Relaxed structures: Ti3MoSi2

A uniaxial stress strained Ti3MoSi2 along [010]. Positive strain is tensile. Indices refer to the conventional cell of the ordered crystal (Fmm2). On the tetragonal axes of the simpler crystal in which Mo and Ti aren't told apart, [010] is of the type <110>. The atoms and the rest of the lattice relaxed, so that the only stress is the imposed one.

Ti3MoSi2 (Fmm2), relaxed in rVV10 (VASP):
{"group": "Fmm2", "cell": {"a": 4.985, "b": 8.483, "c": 8.68}, "sites": [["Mo", "4a", 0, 0, 0.8445], ["Si", "8b", 0.25, 0.25, 0.2502], ["Ti", "4a", 0, 0, 0.1536], ["Ti", "8c", 0, 0.1599, 0.5007]]}

Ti3MoSi2 (Fmm2), relaxed in MS-B86bl (VASP):
{"group": "Fmm2", "cell": {"a": 4.968, "b": 8.452, "c": 8.662}, "sites": [["Mo", "4a", 0, 0, 0.8438], ["Si", "8b", 0.25, 0.25, 0.2507], ["Ti", "4a", 0, 0, 0.1533], ["Ti", "8c", 0, 0.1605, 0.5008]]}

Ti3MoSi2 (Fmm2), relaxed in LDA (CP2K):
{"group": "Fmm2", "cell": {"a": 4.902, "b": 8.296, "c": 8.493}, "sites": [["Mo", "4a", 0, 0, 0.8458], ["Si", "8b", 0.25, 0.25, 0.2505], ["Ti", "4a", 0, 0, 0.1514], ["Ti", "8c", 0, 0.1582, 0.5009]]}

Ti3MoSi2 (Fmm2), -1% uniaxial strain along [010], relaxed in r2SCAN (our DFT code):
{"group": "Fmm2", "cell": {"a": 4.963, "b": 8.348, "c": 8.666}, "sites": [["Mo", "4a", 0, 0, 0.8448], ["Si", "8b", 0.25, 0.25, 0.2505], ["Ti", "4a", 0, 0, 0.1523], ["Ti", "8c", 0, 0.1606, 0.5009]]}

Ti3MoSi2 (Fmm2), -1% uniaxial strain along [010], relaxed in PBEsol (our DFT code):
{"group": "Fmm2", "cell": {"a": 4.948, "b": 8.29, "c": 8.6}, "sites": [["Mo", "4a", 0, 0, 0.8456], ["Si", "8b", 0.25, 0.25, 0.2506], ["Ti", "4a", 0, 0, 0.1515], ["Ti", "8c", 0, 0.16, 0.5009]]}

Ti3MoSi2 (Fmm2), -1% uniaxial strain along [010], relaxed in MS-B86bl (VASP):
{"group": "Fmm2", "cell": {"a": 4.981, "b": 8.367, "c": 8.682}, "sites": [["Mo", "4a", 0, 0, 0.8447], ["Si", "8b", 0.25, 0.25, 0.2506], ["Ti", "4a", 0, 0, 0.1524], ["Ti", "8c", 0, 0.1611, 0.5008]]}

Ti3MoSi2 (Fmm2), -1% uniaxial strain along [010], relaxed in r2SCAN+SOC (our DFT code):
{"group": "Fmm2", "cell": {"a": 4.963, "b": 8.348, "c": 8.665}, "sites": [["Mo", "4a", 0, 0, 0.8448], ["Si", "8b", 0.25, 0.25, 0.2505], ["Ti", "4a", 0, 0, 0.1524], ["Ti", "8c", 0, 0.1606, 0.5009]]}

Ti3MoSi2 (Fmm2), -1% uniaxial strain along [010], relaxed in HSE06 (our DFT code):
{"group": "Fmm2", "cell": {"a": 4.95, "b": 8.324, "c": 8.627}, "sites": [["Mo", "4a", 0, 0, 0.8447], ["Si", "8b", 0.25, 0.25, 0.2503], ["Ti", "4a", 0, 0, 0.1529], ["Ti", "8c", 0, 0.1617, 0.5009]]}

Ti3MoSi2 (Fmm2), -1% uniaxial strain along [010], relaxed in LDA (CP2K):
{"group": "Fmm2", "cell": {"a": 4.915, "b": 8.213, "c": 8.514}, "sites": [["Mo", "4a", 0, 0, 0.8468], ["Si", "8b", 0.25, 0.25, 0.2504], ["Ti", "4a", 0, 0, 0.1506], ["Ti", "8c", 0, 0.1586, 0.5009]]}

Ti3MoSi2 (Fmm2), +1% uniaxial strain along [010], relaxed in r2SCAN (our DFT code):
{"group": "Fmm2", "cell": {"a": 4.94, "b": 8.517, "c": 8.624}, "sites": [["Mo", "4a", 0, 0, 0.8429], ["Si", "8b", 0.25, 0.25, 0.2506], ["Ti", "4a", 0, 0, 0.154], ["Ti", "8c", 0, 0.1596, 0.501]]}

Ti3MoSi2 (Fmm2), +1% uniaxial strain along [010], relaxed in PBEsol (our DFT code):
{"group": "Fmm2", "cell": {"a": 4.925, "b": 8.457, "c": 8.558}, "sites": [["Mo", "4a", 0, 0, 0.8436], ["Si", "8b", 0.25, 0.25, 0.2507], ["Ti", "4a", 0, 0, 0.1532], ["Ti", "8c", 0, 0.159, 0.5009]]}

Ti3MoSi2 (Fmm2), +1% uniaxial strain along [010], relaxed in MS-B86bl (VASP):
{"group": "Fmm2", "cell": {"a": 4.957, "b": 8.537, "c": 8.643}, "sites": [["Mo", "4a", 0, 0, 0.8428], ["Si", "8b", 0.25, 0.25, 0.2507], ["Ti", "4a", 0, 0, 0.1542], ["Ti", "8c", 0, 0.16, 0.5008]]}

Ti3MoSi2 (Fmm2), +1% uniaxial strain along [010], relaxed in r2SCAN+SOC (our DFT code):
{"group": "Fmm2", "cell": {"a": 4.941, "b": 8.517, "c": 8.622}, "sites": [["Mo", "4a", 0, 0, 0.8429], ["Si", "8b", 0.25, 0.25, 0.2506], ["Ti", "4a", 0, 0, 0.154], ["Ti", "8c", 0, 0.1595, 0.501]]}

Ti3MoSi2 (Fmm2), +1% uniaxial strain along [010], relaxed in HSE06 (our DFT code):
{"group": "Fmm2", "cell": {"a": 4.921, "b": 8.492, "c": 8.59}, "sites": [["Mo", "4a", 0, 0, 0.8424], ["Si", "8b", 0.25, 0.25, 0.2505], ["Ti", "4a", 0, 0, 0.1546], ["Ti", "8c", 0, 0.1602, 0.5011]]}

Ti3MoSi2 (Fmm2), +1% uniaxial strain along [010], relaxed in LDA (CP2K):
{"group": "Fmm2", "cell": {"a": 4.89, "b": 8.379, "c": 8.472}, "sites": [["Mo", "4a", 0, 0, 0.8448], ["Si", "8b", 0.25, 0.25, 0.2506], ["Ti", "4a", 0, 0, 0.1522], ["Ti", "8c", 0, 0.1577, 0.5009]]}

Ti3MoSi2 (Fmm2), +2% uniaxial strain along [010], relaxed in r2SCAN (our DFT code):
{"group": "Fmm2", "cell": {"a": 4.93, "b": 8.601, "c": 8.603}, "sites": [["Mo", "4a", 0, 0, 0.3419], ["Si", "8b", 0.25, 0.25, 0.2507], ["Ti", "4a", 0, 0, 0.6547], ["Ti", "8c", 0, 0.1589, 0.001]]}

Ti3MoSi2 (Fmm2), +2% uniaxial strain along [010], relaxed in PBEsol (our DFT code):
{"group": "Fmm2", "cell": {"a": 4.914, "b": 8.541, "c": 8.537}, "sites": [["Mo", "4a", 0, 0, 0.1574], ["Si", "8b", 0.25, 0.25, 0.2492], ["Ti", "4a", 0, 0, 0.846], ["Ti", "8c", 0, 0.1584, 0.499]]}

Ti3MoSi2 (Fmm2), +2% uniaxial strain along [010], relaxed in rVV10 (VASP):
{"group": "Fmm2", "cell": {"a": 4.963, "b": 8.652, "c": 8.637}, "sites": [["Mo", "4a", 0, 0, 0.1574], ["Si", "8b", 0.25, 0.25, 0.2496], ["Ti", "4a", 0, 0, 0.8449], ["Ti", "8c", 0, 0.1587, 0.4992]]}

Ti3MoSi2 (Fmm2), +2% uniaxial strain along [010], relaxed in MS-B86bl (VASP):
{"group": "Fmm2", "cell": {"a": 4.946, "b": 8.621, "c": 8.622}, "sites": [["Mo", "4a", 0, 0, 0.3418], ["Si", "8b", 0.25, 0.25, 0.2507], ["Ti", "4a", 0, 0, 0.6552], ["Ti", "8c", 0, 0.1593, 0.0008]]}

Ti3MoSi2 (Fmm2), +2% uniaxial strain along [010], relaxed in r2SCAN+SOC (our DFT code):
{"group": "Fmm2", "cell": {"a": 4.931, "b": 8.601, "c": 8.601}, "sites": [["Mo", "4a", 0, 0, 0.3419], ["Si", "8b", 0.25, 0.25, 0.2507], ["Ti", "4a", 0, 0, 0.6548], ["Ti", "8c", 0, 0.1589, 0.001]]}

Ti3MoSi2 (Fmm2), +2% uniaxial strain along [010], relaxed in HSE06 (our DFT code):
{"group": "Fmm2", "cell": {"a": 4.907, "b": 8.576, "c": 8.573}, "sites": [["Mo", "4a", 0, 0, 0.1587], ["Si", "8b", 0.25, 0.25, 0.2495], ["Ti", "4a", 0, 0, 0.8446], ["Ti", "8c", 0, 0.1595, 0.4988]]}

Ti3MoSi2 (Fmm2), +2% uniaxial strain along [010], relaxed in LDA (CP2K):
{"group": "Fmm2", "cell": {"a": 4.878, "b": 8.462, "c": 8.451}, "sites": [["Mo", "4a", 0, 0, 0.1562], ["Si", "8b", 0.25, 0.25, 0.2494], ["Ti", "4a", 0, 0, 0.847], ["Ti", "8c", 0, 0.1572, 0.499]]}

Ti3MoSi2 (Fmm2), +2% uniaxial strain along [010], other dimensions held, relaxed in r2SCAN (our DFT code):
{"group": "Fmm2", "cell": {"a": 4.952, "b": 8.601, "c": 8.644}, "sites": [["Mo", "4a", 0, 0, 0.3422], ["Si", "8b", 0.25, 0.25, 0.2507], ["Ti", "4a", 0, 0, 0.6545], ["Ti", "8c", 0, 0.1595, 0.001]]}

Ti3MoSi2 (Fmm2), +2% uniaxial strain along [010], other dimensions held, relaxed in PBEsol (our DFT code):
{"group": "Fmm2", "cell": {"a": 4.936, "b": 8.541, "c": 8.579}, "sites": [["Mo", "4a", 0, 0, 0.8428], ["Si", "8b", 0.25, 0.25, 0.2508], ["Ti", "4a", 0, 0, 0.1537], ["Ti", "8c", 0, 0.1589, 0.501]]}

Ti3MoSi2 (Fmm2), +2% uniaxial strain along [010], other dimensions held, relaxed in MS-B86bl (VASP):
{"group": "Fmm2", "cell": {"a": 4.968, "b": 8.621, "c": 8.662}, "sites": [["Mo", "4a", 0, 0, 0.3421], ["Si", "8b", 0.25, 0.25, 0.2507], ["Ti", "4a", 0, 0, 0.6549], ["Ti", "8c", 0, 0.1598, 0.0008]]}

Ti3MoSi2 (Fmm2), +2% uniaxial strain along [010], other dimensions held, relaxed in r2SCAN+SOC (our DFT code):
{"group": "Fmm2", "cell": {"a": 4.951, "b": 8.601, "c": 8.644}, "sites": [["Mo", "4a", 0, 0, 0.3421], ["Si", "8b", 0.25, 0.25, 0.2507], ["Ti", "4a", 0, 0, 0.6545], ["Ti", "8c", 0, 0.1594, 0.001]]}

Ti3MoSi2 (Fmm2), +2% uniaxial strain along [010], other dimensions held, relaxed in HSE06 (our DFT code):
{"group": "Fmm2", "cell": {"a": 4.935, "b": 8.576, "c": 8.608}, "sites": [["Mo", "4a", 0, 0, 0.3416], ["Si", "8b", 0.25, 0.25, 0.2505], ["Ti", "4a", 0, 0, 0.655], ["Ti", "8c", 0, 0.1601, 0.0012]]}

Ti3MoSi2 (Fmm2), +2% uniaxial strain along [010], other dimensions held, relaxed in LDA (CP2K):
{"group": "Fmm2", "cell": {"a": 4.902, "b": 8.462, "c": 8.493}, "sites": [["Mo", "4a", 0, 0, 0.8441], ["Si", "8b", 0.25, 0.25, 0.2506], ["Ti", "4a", 0, 0, 0.1527], ["Ti", "8c", 0, 0.1577, 0.501]]}
